Relaxed point defects in TlCl (Fm-3m)

Each is one defect in a periodic cell, named by the atoms that it adds and removes. Nearby atoms may have rearranged, and its site needn't be the most stable one. Unless it was free, the lattice is the bulk crystal's, which may come from another functional.

One Cl vacancy (Cl26Tl27, charge +1), relaxed in r2SCAN+rVV10:
53
Lattice="9.5445 0 -9.5445 0 9.5445 -9.5445 9.5445 9.5445 0" pbc="T T T"
Cl 9.566 9.561 -15.919
Cl 15.883 15.88 -15.914
Tl 19.071 15.923 -15.919
Tl 15.926 19.064 -15.909
Cl 9.587 12.717 -12.781
Cl 15.904 12.718 -12.753
Cl 9.556 6.343 -12.75
Tl 6.381 6.376 -12.714
Tl 12.727 6.38 -12.703
Tl 3.184 9.523 -12.707
Cl 6.354 9.549 -12.741
Tl 9.531 9.52 -12.719
Cl 12.73 9.562 -12.747
Tl 6.393 12.72 -12.713
Tl 12.743 12.723 -12.716
Cl 12.726 15.884 -12.744
Cl 12.717 12.728 -9.654
Cl 9.555 3.183 -9.555
Tl 3.182 6.383 -9.561
Tl 9.529 6.383 -9.573
Tl 6.385 9.53 -9.567
Tl 12.73 9.527 -9.563
Tl 9.519 12.728 -9.587
Tl 15.919 12.73 -9.571
Tl 12.715 3.182 -9.547
Cl 12.728 6.342 -9.516
Cl 6.353 6.357 -9.54
Cl 3.187 9.568 -9.52
Cl 9.562 9.561 -9.54
Cl 15.904 9.562 -9.537
Cl 6.331 12.733 -9.528
Cl 9.556 15.897 -9.546
Cl 6.472 3.176 -6.37
Tl 9.535 3.176 -6.394
Cl 9.568 6.337 -6.374
Tl 6.383 6.379 -6.369
Tl 12.725 6.372 -6.36
Cl 3.18 6.48 -6.358
Cl 12.724 9.421 -6.361
Tl 3.179 9.534 -6.361
Tl 9.526 9.521 -6.371
Cl 6.339 9.561 -6.365
Tl 6.366 12.721 -6.369
Cl 9.42 12.721 -6.391
Tl 12.718 12.718 -6.36
Cl 6.354 6.343 -3.199
Tl 9.532 6.37 -3.178
Tl 6.383 9.52 -3.167
Cl 9.559 9.544 -3.201
Tl 9.537 12.716 -3.184
Cl 3.195 3.178 -3.054
Tl 6.38 6.383 -0.024
Tl 9.533 9.527 -0.028

One Cl vacancy (Cl26Tl27, charge -1), relaxed in r2SCAN+rVV10:
53
Lattice="9.5445 0 -9.5445 0 9.5445 -9.5445 9.5445 9.5445 0" pbc="T T T"
Tl 15.873 15.883 -19.054
Tl 12.624 12.709 -18.788
Tl 9.848 12.707 -16.021
Cl 9.544 9.539 -15.936
Tl 12.706 9.927 -15.929
Tl 12.745 15.516 -15.889
Cl 15.907 15.902 -15.893
Tl 15.608 12.737 -15.813
Tl 12.834 12.738 -13.039
Cl 9.699 12.717 -12.886
Tl 9.583 9.562 -12.776
Cl 12.742 9.584 -12.772
Tl 9.588 15.878 -12.771
Tl 6.377 6.359 -12.72
Cl 9.561 6.366 -12.745
Cl 6.381 9.543 -12.718
Tl 15.913 9.556 -12.729
Tl 6.429 12.729 -12.67
Cl 12.749 15.902 -12.727
Cl 16.018 12.727 -12.627
Cl 9.437 3.178 -9.662
Tl 9.545 6.344 -9.555
Cl 9.53 9.537 -9.573
Tl 9.479 12.721 -9.619
Cl 12.592 12.705 -9.559
Cl 9.533 15.904 -9.569
Cl 12.711 6.318 -9.497
Cl 6.358 6.373 -9.537
Cl 3.167 9.543 -9.543
Tl 12.707 9.547 -9.542
Cl 15.896 9.541 -9.542
Tl 6.323 9.572 -9.516
Tl 15.838 12.726 -9.484
Tl 12.712 15.883 -9.52
Cl 6.213 12.73 -9.406
Cl 9.528 12.7 -6.506
Tl 6.335 0.02 -6.355
Cl 9.59 6.314 -6.388
Tl 9.549 9.542 -6.394
Cl 6.314 9.584 -6.355
Cl 12.699 9.553 -6.389
Tl 12.724 12.725 -6.367
Tl 9.571 15.88 -6.388
Cl 3.205 6.356 -6.338
Tl 6.359 6.358 -6.346
Cl 6.374 3.198 -6.239
Tl 9.617 12.719 -3.26
Tl 3.197 0.02 -3.212
Cl 3.317 3.198 -3.17
Tl 3.207 6.355 -3.186
Cl 6.384 6.366 -3.171
Cl 9.555 9.529 -3.206
Tl 9.535 9.544 -0.023

One Tl vacancy (Cl27Tl26, charge -1), relaxed in r2SCAN+rVV10:
53
Lattice="9.5445 0 -9.5445 0 9.5445 -9.5445 9.5445 9.5445 0" pbc="T T T"
Tl 9.544 6.419 -15.958
Tl 15.961 19.08 -15.964
Cl 12.737 12.729 -15.898
Cl 15.903 15.883 -15.901
Cl 9.541 9.548 -15.811
Cl 12.753 9.557 -12.76
Cl 9.548 12.745 -12.752
Cl 15.902 12.729 -12.75
Cl 9.541 6.337 -12.738
Tl 6.372 6.371 -12.717
Tl 12.711 6.382 -12.714
Cl 6.349 9.538 -12.741
Tl 9.549 9.543 -12.706
Tl 6.377 12.708 -12.724
Tl 12.718 12.721 -12.718
Cl 12.731 15.909 -12.733
Tl 9.543 15.965 -12.665
Cl 9.545 3.292 -9.552
Cl 3.287 9.542 -9.555
Tl 12.71 9.544 -9.554
Cl 6.341 12.75 -9.558
Tl 15.965 12.667 -9.554
Cl 6.341 6.343 -9.546
Cl 12.744 6.339 -9.543
Tl 3.128 6.416 -9.546
Tl 9.544 6.392 -9.541
Tl 15.96 6.419 -9.545
Tl 6.392 9.545 -9.545
Cl 15.817 9.546 -9.543
Cl 9.553 9.55 -9.544
Tl 9.544 12.705 -9.549
Cl 12.744 12.747 -9.545
Cl 9.543 15.805 -9.536
Tl 9.545 3.127 -6.42
Cl 6.353 3.184 -6.367
Cl 3.197 6.345 -6.352
Tl 6.376 6.366 -6.377
Tl 12.716 6.372 -6.373
Tl 3.117 9.54 -6.429
Tl 9.543 9.545 -6.384
Cl 12.742 9.539 -6.354
Tl 6.372 12.707 -6.382
Tl 12.715 12.708 -6.378
Cl 9.544 12.751 -6.351
Cl 9.549 6.345 -6.335
Cl 6.337 9.533 -6.34
Cl 9.55 9.542 -3.278
Cl 3.196 3.207 -3.192
Cl 6.348 6.345 -3.196
Tl 3.13 0.007 -3.133
Tl 6.423 9.541 -3.125
Tl 9.546 12.671 -3.13
Tl 3.127 3.128 -0.001

One interstitial Cl atom (Cl28Tl27, charge +1), relaxed in r2SCAN+rVV10:
55
Lattice="9.5445 0 -9.5445 0 9.5445 -9.5445 9.5445 9.5445 0" pbc="T T T"
Cl 12.801 12.67 -17.269
Tl 12.755 9.663 -15.973
Tl 15.796 12.713 -16
Tl 12.755 15.714 -16.005
Cl 9.601 9.536 -15.922
Tl 9.728 12.704 -15.947
Cl 15.924 15.871 -15.935
Tl 15.947 19.062 -15.938
Cl 12.773 12.7 -14.607
Cl 6.34 9.579 -12.751
Tl 6.544 12.729 -12.826
Tl 12.744 18.969 -12.787
Cl 9.581 6.328 -12.746
Tl 6.385 6.381 -12.74
Tl 9.537 9.522 -12.723
Tl 19.033 12.727 -12.741
Cl 15.655 12.727 -12.551
Cl 12.733 9.866 -12.482
Cl 9.934 12.726 -12.458
Cl 12.742 15.57 -12.528
Tl 12.762 12.714 -12.21
Cl 12.679 6.257 -9.656
Cl 6.33 12.746 -9.668
Cl 12.76 12.683 -9.745
Cl 6.312 6.372 -9.593
Tl 9.513 6.385 -9.553
Tl 15.87 6.365 -9.571
Cl 3.136 9.529 -9.593
Tl 6.33 9.564 -9.56
Cl 9.523 9.587 -9.584
Cl 15.849 9.578 -9.585
Cl 9.503 15.91 -9.59
Cl 9.589 3.202 -9.526
Tl 19.053 9.541 -9.546
Tl 6.558 3.195 -9.443
Tl 3.151 6.508 -9.435
Tl 12.702 9.311 -9.413
Tl 9.365 12.74 -9.394
Tl 12.753 12.689 -6.667
Cl 6.45 3.163 -6.353
Cl 9.606 6.322 -6.381
Tl 6.405 6.359 -6.401
Cl 6.379 9.547 -6.385
Tl 9.553 9.515 -6.383
Tl 9.556 15.899 -6.387
Cl 3.22 6.368 -6.337
Cl 12.76 9.459 -6.288
Cl 9.544 12.703 -6.238
Cl 3.35 3.203 -3.899
Tl 3.205 6.481 -3.279
Cl 6.353 6.333 -3.214
Tl 9.545 6.384 -3.188
Tl 6.383 9.529 -3.189
Cl 9.577 9.577 -3.199
Tl 3.099 3.13 -0.866

One interstitial Cl atom (Cl28Tl27, charge -1), relaxed in r2SCAN+rVV10:
55
Lattice="9.5445 0 -9.5445 0 9.5445 -9.5445 9.5445 9.5445 0" pbc="T T T"
Cl 12.445 12.436 -16.208
Cl 16.194 16.189 -16.198
Cl 9.544 9.541 -15.911
Cl 14.309 14.316 -14.306
Tl 6.427 6.409 -12.664
Cl 9.567 6.364 -12.72
Tl 12.72 6.381 -12.724
Tl 9.542 9.542 -12.736
Cl 12.718 9.542 -12.72
Cl 6.365 9.555 -12.723
Tl 6.372 12.717 -12.726
Cl 9.521 12.716 -12.721
Tl 12.655 12.684 -12.652
Cl 16.212 12.439 -12.441
Cl 12.427 16.198 -12.43
Cl 12.72 6.365 -9.571
Cl 6.368 12.715 -9.568
Tl 6.367 3.176 -9.464
Cl 9.544 3.177 -9.543
Tl 3.179 6.363 -9.457
Cl 6.368 6.365 -9.524
Tl 9.544 6.352 -9.544
Cl 3.179 9.541 -9.544
Tl 6.354 9.544 -9.545
Cl 9.545 9.542 -9.545
Tl 12.736 9.54 -9.543
Cl 15.91 9.541 -9.546
Tl 9.542 12.734 -9.542
Cl 12.72 12.715 -9.516
Cl 9.543 15.908 -9.543
Tl 9.544 19.085 -9.546
Tl 6.363 0.08 -6.366
Tl 9.465 3.176 -6.367
Tl 0.084 6.361 -6.365
Tl 6.368 6.377 -6.371
Cl 9.522 6.365 -6.368
Tl 12.663 6.4 -6.431
Tl 3.18 9.46 -6.365
Cl 6.367 9.539 -6.37
Tl 9.544 9.542 -6.353
Cl 12.721 9.545 -6.367
Tl 6.424 12.686 -6.42
Cl 9.571 12.715 -6.368
Tl 12.728 12.71 -6.367
Cl 6.281 3.273 -6.279
Cl 3.269 6.267 -6.274
Cl 3.281 3.278 -3.276
Cl 6.271 6.275 -3.273
Tl 3.178 0.083 -3.18
Tl 0.095 3.176 -3.179
Tl 9.455 6.364 -3.18
Tl 6.363 9.464 -3.182
Cl 9.542 9.541 -3.18
Tl 3.18 3.175 -0.093
Tl 6.364 6.361 -0.087

Cl in place of one Tl atom (Cl28Tl26, charge -2), relaxed in r2SCAN+rVV10:
54
Lattice="9.5445 0 -9.5445 0 9.5445 -9.5445 9.5445 9.5445 0" pbc="T T T"
Cl 12.743 12.734 -15.903
Cl 15.904 15.893 -15.906
Cl 9.533 9.543 -15.507
Cl 9.543 6.294 -12.787
Cl 6.327 9.542 -12.783
Cl 12.793 9.549 -12.787
Cl 15.897 12.74 -12.751
Cl 9.547 12.766 -12.771
Tl 6.393 6.387 -12.71
Tl 12.704 6.388 -12.705
Tl 6.388 12.7 -12.709
Tl 12.706 12.701 -12.707
Cl 12.741 15.895 -12.739
Tl 9.563 9.537 -12.614
Tl 9.547 16.031 -12.6
Cl 6.316 6.316 -9.556
Tl 9.549 6.487 -9.554
Cl 3.579 9.543 -9.554
Tl 12.615 9.542 -9.56
Cl 15.512 9.55 -9.552
Tl 16.045 12.591 -9.554
Cl 6.308 12.792 -9.556
Cl 12.776 12.781 -9.552
Cl 9.549 15.515 -9.554
Cl 9.544 0.038 -9.525
Cl 9.54 3.6 -9.542
Cl 12.782 6.304 -9.544
Tl 3.047 6.502 -9.545
Tl 6.474 9.553 -9.538
Cl 9.544 9.558 -9.541
Tl 9.541 12.623 -9.539
Tl 9.545 3.036 -6.51
Tl 0.007 6.502 -6.507
Tl 3.025 9.541 -6.521
Tl 9.532 9.546 -6.468
Tl 16.045 9.547 -6.511
Cl 6.355 3.199 -6.363
Cl 3.202 6.34 -6.351
Tl 6.39 6.389 -6.394
Tl 12.708 6.384 -6.391
Tl 6.389 12.703 -6.395
Tl 12.704 12.699 -6.391
Cl 9.554 6.31 -6.325
Cl 6.302 9.547 -6.313
Cl 12.773 9.536 -6.32
Cl 9.549 12.785 -6.303
Cl 9.565 9.525 -3.576
Cl 3.194 3.203 -3.2
Cl 6.349 6.345 -3.204
Tl 3.057 0.002 -3.053
Tl 6.523 9.541 -3.042
Tl 9.547 12.568 -3.034
Tl 3.033 3.037 -0.005
Tl 6.508 6.507 -0.011

Cl in place of one Tl atom (Cl28Tl26, charge -1, atomic moments summing to 0.8 μB), loosely relaxed in r2SCAN+rVV10:
54
Lattice="9.5445 0 -9.5445 0 9.5445 -9.5445 9.5445 9.5445 0" pbc="T T T"
Tl 12.697 15.827 -15.951
Tl 15.96 18.994 -15.969
Cl 12.733 12.639 -15.933
Cl 15.898 15.815 -15.899
Cl 9.527 9.417 -15.607
Cl 6.359 9.464 -12.76
Cl 12.764 9.465 -12.791
Cl 9.55 6.382 -12.682
Tl 9.559 9.57 -12.662
Tl 6.368 12.648 -12.735
Tl 12.717 12.65 -12.735
Cl 9.54 12.735 -12.685
Cl 15.909 12.655 -12.747
Cl 12.735 15.826 -12.742
Tl 15.934 15.837 -12.701
Tl 12.683 19.004 -12.699
Tl 6.653 2.908 -9.561
Tl 12.405 2.882 -9.556
Cl 9.534 4.293 -9.608
Tl 9.549 6.881 -9.557
Cl 3.395 9.4 -9.585
Cl 15.727 9.412 -9.558
Tl 12.739 9.583 -9.574
Cl 6.318 12.737 -9.571
Cl 12.806 12.732 -9.562
Tl 6.354 15.869 -9.554
Cl 9.546 15.852 -9.603
Tl 12.738 15.864 -9.559
Cl 6.484 6.405 -9.545
Cl 12.598 6.409 -9.548
Tl 6.375 9.586 -9.547
Cl 9.559 9.759 -9.466
Tl 9.549 12.812 -9.524
Cl 9.58 1.33 -9.33
Tl 9.547 2.904 -6.657
Cl 9.547 6.438 -6.556
Cl 6.366 3.099 -6.4
Cl 3.19 6.271 -6.361
Tl 6.393 6.285 -6.403
Tl 3.103 9.448 -6.448
Cl 12.743 9.453 -6.37
Tl 6.351 12.644 -6.394
Tl 12.738 12.642 -6.389
Tl 9.542 15.891 -6.394
Cl 6.31 9.456 -6.342
Tl 9.532 9.597 -6.306
Cl 9.548 12.759 -6.237
Cl 9.561 9.464 -3.287
Cl 3.172 3.112 -3.194
Tl 3.165 6.292 -3.161
Cl 6.366 6.28 -3.189
Tl 9.549 6.352 -3.203
Tl 6.427 9.46 -3.135
Tl 9.543 12.565 -3.039

Tl in place of one Cl atom (Cl26Tl28, charge +2), relaxed in r2SCAN+rVV10:
54
Lattice="9.5445 0 -9.5445 0 9.5445 -9.5445 9.5445 9.5445 0" pbc="T T T"
Tl 15.951 15.96 -19.068
Tl 11.861 11.889 -16.773
Cl 9.899 9.91 -15.996
Tl 9.48 6.486 -15.883
Tl 6.47 9.486 -15.859
Tl 12.75 15.727 -15.888
Cl 15.879 15.887 -15.879
Tl 15.727 12.752 -15.837
Tl 12.797 12.748 -12.906
Cl 12.755 15.882 -12.76
Tl 6.403 6.384 -12.686
Cl 9.604 6.365 -12.731
Tl 12.74 6.376 -12.72
Tl 9.561 9.548 -12.733
Cl 6.377 9.58 -12.709
Tl 6.413 12.718 -12.677
Cl 15.954 12.732 -12.681
Cl 9.625 12.751 -12.667
Tl 9.568 15.958 -12.682
Tl 9.531 3.214 -12.646
Tl 3.228 9.483 -12.62
Cl 12.763 9.568 -12.604
Cl 12.871 12.93 -9.95
Tl 6.442 3.217 -9.557
Tl 3.206 6.486 -9.613
Cl 9.471 9.464 -9.617
Cl 6.358 6.368 -9.485
Tl 9.542 6.358 -9.547
Cl 12.744 6.509 -9.531
Tl 6.354 9.55 -9.527
Cl 15.823 9.602 -9.476
Tl 9.598 12.692 -9.492
Cl 6.424 12.753 -9.466
Cl 9.597 15.803 -9.492
Tl 12.695 9.641 -9.45
Cl 9.854 3.08 -9.235
Cl 3.092 9.911 -9.195
Tl 12.453 12.47 -6.631
Cl 3.133 5.966 -6.416
Tl 9.641 9.643 -6.394
Cl 5.957 3.142 -6.333
Tl 6.373 6.38 -6.348
Cl 9.562 6.51 -6.343
Cl 6.492 9.574 -6.325
Cl 12.925 9.127 -6.168
Cl 9.137 12.93 -6.217
Tl 8.887 3.469 -6.135
Tl 3.459 8.896 -6.093
Cl 3.214 3.137 -3.586
Cl 9.611 9.6 -3.266
Cl 6.364 6.338 -3.182
Tl 6.428 9.545 -3.116
Tl 3.412 3.467 -0.656
Tl 9.463 9.449 -0.082

Tl in place of one Cl atom (Cl26Tl28, charge -2, atomic moments summing to 0.8 μB), relaxed in r2SCAN+rVV10:
54
Lattice="9.5445 0 -9.5445 0 9.5445 -9.5445 9.5445 9.5445 0" pbc="T T T"
Tl 9.582 9.575 -19.053
Tl 12.746 12.739 -18.978
Tl 15.864 15.876 -19.041
Cl 9.439 9.504 -15.929
Tl 12.721 9.564 -15.883
Tl 9.667 12.749 -15.886
Tl 12.72 12.711 -15.907
Tl 15.786 12.707 -15.941
Tl 12.737 15.867 -15.928
Cl 16.02 15.946 -15.894
Tl 9.595 9.585 -12.779
Tl 15.877 9.57 -12.754
Tl 12.709 12.722 -12.837
Tl 9.598 15.888 -12.776
Tl 15.875 15.88 -12.763
Cl 9.531 6.393 -12.72
Cl 6.399 9.531 -12.689
Cl 15.947 12.722 -12.708
Cl 12.748 9.488 -12.612
Cl 9.474 12.743 -12.646
Cl 12.74 15.963 -12.641
Cl 9.512 3.181 -9.574
Cl 6.377 6.38 -9.56
Cl 12.712 6.423 -9.649
Cl 3.167 9.491 -9.625
Cl 9.516 9.531 -9.58
Cl 15.925 9.527 -9.554
Cl 6.439 12.727 -9.635
Cl 9.513 15.921 -9.583
Tl 9.574 6.344 -9.524
Tl 3.181 6.357 -9.489
Tl 6.316 9.573 -9.495
Tl 12.721 9.553 -9.474
Tl 9.589 12.724 -9.5
Cl 12.745 12.728 -9.494
Tl 15.88 12.727 -9.529
Cl 6.309 3.16 -6.397
Cl 3.202 6.18 -6.373
Tl 6.313 6.341 -6.361
Tl 0.072 6.366 -6.371
Cl 9.467 6.436 -6.384
Tl 15.841 9.539 -6.354
Tl 9.601 9.565 -6.37
Tl 12.724 12.715 -6.365
Cl 6.451 9.467 -6.341
Cl 12.715 9.699 -6.344
Cl 9.595 12.744 -6.341
Tl 0.031 3.193 -3.208
Cl 3.173 3.183 -3.235
Tl 6.325 3.18 -3.232
Tl 3.187 6.359 -3.25
Cl 9.533 9.54 -3.166
Tl 12.736 9.554 -3.229
Cl 6.397 6.375 -3.148

Tl in place of one Cl atom (Cl26Tl28, charge +1, atomic moments summing to 0.4 μB), relaxed in r2SCAN+rVV10:
54
Lattice="9.5445 0 -9.5445 0 9.5445 -9.5445 9.5445 9.5445 0" pbc="T T T"
Tl 12.323 11.426 -16.253
Cl 9.881 9.83 -15.955
Tl 9.474 6.53 -15.947
Tl 6.504 9.505 -15.891
Tl 15.761 12.755 -15.872
Tl 12.687 15.645 -15.947
Cl 15.814 15.882 -15.843
Cl 9.638 12.781 -12.879
Cl 9.631 6.419 -12.768
Cl 6.351 9.506 -12.758
Tl 9.547 9.596 -12.757
Tl 12.765 12.76 -12.843
Cl 12.789 15.888 -12.825
Tl 6.41 6.356 -12.678
Tl 6.41 12.691 -12.683
Cl 15.94 12.678 -12.688
Tl 3.214 9.507 -12.582
Cl 12.695 9.637 -12.417
Cl 12.66 12.91 -9.889
Tl 12.621 3.405 -9.801
Cl 9.487 3.239 -9.612
Tl 3.139 6.512 -9.608
Tl 9.484 6.488 -9.599
Cl 12.686 6.537 -9.61
Tl 6.334 9.592 -9.552
Cl 9.483 9.629 -9.613
Cl 15.857 9.604 -9.559
Tl 19.052 9.592 -9.59
Tl 9.465 12.804 -9.621
Cl 9.508 15.963 -9.573
Cl 6.313 6.415 -9.452
Tl 15.885 6.42 -9.504
Cl 6.225 12.78 -9.457
Tl 15.827 12.787 -9.534
Tl 12.684 9.667 -9.342
Cl 3.132 9.797 -9.155
Cl 2.964 5.819 -6.572
Tl 9.26 3.447 -6.482
Tl 12.525 12.409 -6.536
Cl 9.509 6.584 -6.392
Cl 6.717 9.649 -6.417
Tl 9.777 9.704 -6.413
Cl 9.164 12.945 -6.434
Cl 6.107 3.155 -6.296
Tl 6.351 6.299 -6.317
Cl 13.007 9.044 -6.093
Tl 3.93 8.684 -5.679
Cl 3.245 3.171 -3.382
Tl 9.549 12.79 -3.269
Tl 3.223 6.311 -3.216
Tl 9.586 6.426 -3.202
Cl 9.553 9.607 -3.239
Cl 6.419 6.306 -3.123
Tl 6.448 9.53 -3.115

Tl in place of one Cl atom (Cl26Tl28, charge -1, atomic moments summing to 0.4 μB), relaxed in r2SCAN+rVV10:
54
Lattice="9.5445 0 -9.5445 0 9.5445 -9.5445 9.5445 9.5445 0" pbc="T T T"
Tl 9.562 9.577 -19.07
Tl 12.762 12.758 -19.064
Tl 15.892 15.894 -19.063
Cl 9.501 9.53 -15.922
Tl 12.75 9.557 -15.861
Tl 12.726 12.715 -15.908
Tl 9.572 12.769 -15.868
Cl 15.957 15.919 -15.896
Tl 9.566 9.568 -12.757
Tl 12.694 12.701 -12.753
Cl 9.546 6.384 -12.73
Cl 6.386 9.534 -12.703
Cl 12.737 9.522 -12.658
Tl 15.898 9.57 -12.736
Cl 9.494 12.741 -12.663
Cl 15.923 12.726 -12.725
Tl 9.574 15.906 -12.748
Cl 12.74 15.939 -12.697
Tl 15.894 15.879 -12.749
Cl 9.535 3.183 -9.555
Cl 12.719 6.389 -9.606
Cl 3.172 9.516 -9.566
Cl 9.524 9.538 -9.569
Cl 6.419 12.724 -9.615
Cl 9.527 15.917 -9.569
Tl 9.557 6.34 -9.539
Tl 3.177 6.353 -9.527
Cl 6.366 6.372 -9.548
Cl 15.91 9.536 -9.544
Tl 6.338 9.556 -9.524
Tl 12.719 9.55 -9.505
Tl 9.573 12.728 -9.513
Cl 12.74 12.72 -9.486
Tl 15.905 12.724 -9.546
Cl 6.29 3.166 -6.39
Cl 3.191 6.25 -6.376
Tl 6.343 6.34 -6.357
Tl 12.708 6.332 -6.405
Tl 0.032 6.363 -6.374
Cl 9.506 6.409 -6.376
Cl 6.409 9.497 -6.354
Tl 15.882 9.543 -6.356
Tl 9.571 9.565 -6.37
Tl 6.338 12.686 -6.412
Tl 12.726 12.715 -6.365
Cl 12.722 9.629 -6.342
Cl 9.616 12.738 -6.345
Tl 3.19 0.012 -3.195
Tl 0.006 3.19 -3.186
Cl 3.174 3.19 -3.245
Tl 6.34 3.181 -3.221
Tl 3.193 6.36 -3.218
Cl 6.387 6.37 -3.16
Cl 9.547 9.548 -3.181

Tl in place of one Cl atom (Cl26Tl28, charge -3, atomic moments summing to 0.4 μB), loosely relaxed in r2SCAN+rVV10:
54
Lattice="9.5445 0 -9.5445 0 9.5445 -9.5445 9.5445 9.5445 0" pbc="T T T"
Tl 9.607 9.599 -19.023
Tl 15.854 15.841 -19.033
Tl 12.691 12.738 -18.9
Cl 9.402 9.469 -15.918
Tl 12.719 9.653 -15.871
Tl 12.733 12.716 -15.913
Tl 15.761 12.684 -15.908
Tl 9.687 12.769 -15.922
Tl 12.74 15.776 -15.939
Cl 16.054 15.975 -15.899
Tl 12.761 12.721 -12.911
Tl 9.604 9.62 -12.788
Tl 15.854 9.585 -12.783
Tl 9.603 15.852 -12.789
Tl 15.849 15.857 -12.793
Cl 9.522 6.407 -12.706
Cl 6.407 9.514 -12.682
Cl 15.971 12.722 -12.681
Cl 12.741 9.448 -12.574
Cl 9.398 12.738 -12.559
Cl 12.737 16.002 -12.626
Cl 12.713 6.462 -9.687
Cl 6.513 12.725 -9.72
Cl 9.49 3.19 -9.6
Cl 6.386 6.396 -9.571
Cl 3.177 9.452 -9.643
Cl 9.511 9.523 -9.587
Cl 15.934 9.511 -9.568
Cl 9.505 15.94 -9.591
Tl 6.347 3.18 -9.529
Tl 3.183 6.333 -9.494
Tl 9.597 6.331 -9.494
Tl 6.309 9.608 -9.483
Tl 12.729 9.574 -9.463
Tl 9.603 12.732 -9.471
Cl 12.781 12.725 -9.467
Cl 6.248 3.14 -6.438
Cl 3.204 6.202 -6.385
Tl 6.319 6.299 -6.364
Tl 0.076 6.353 -6.368
Cl 9.439 6.506 -6.38
Cl 6.48 9.403 -6.352
Tl 9.595 9.606 -6.363
Tl 15.839 9.555 -6.362
Tl 12.726 12.715 -6.365
Cl 12.708 9.672 -6.333
Cl 9.654 12.764 -6.292
Cl 3.137 3.186 -3.26
Tl 6.311 3.179 -3.264
Tl 3.183 6.338 -3.261
Tl 0.022 3.191 -3.201
Cl 9.526 9.524 -3.158
Tl 12.731 9.577 -3.227
Cl 6.401 6.387 -3.141
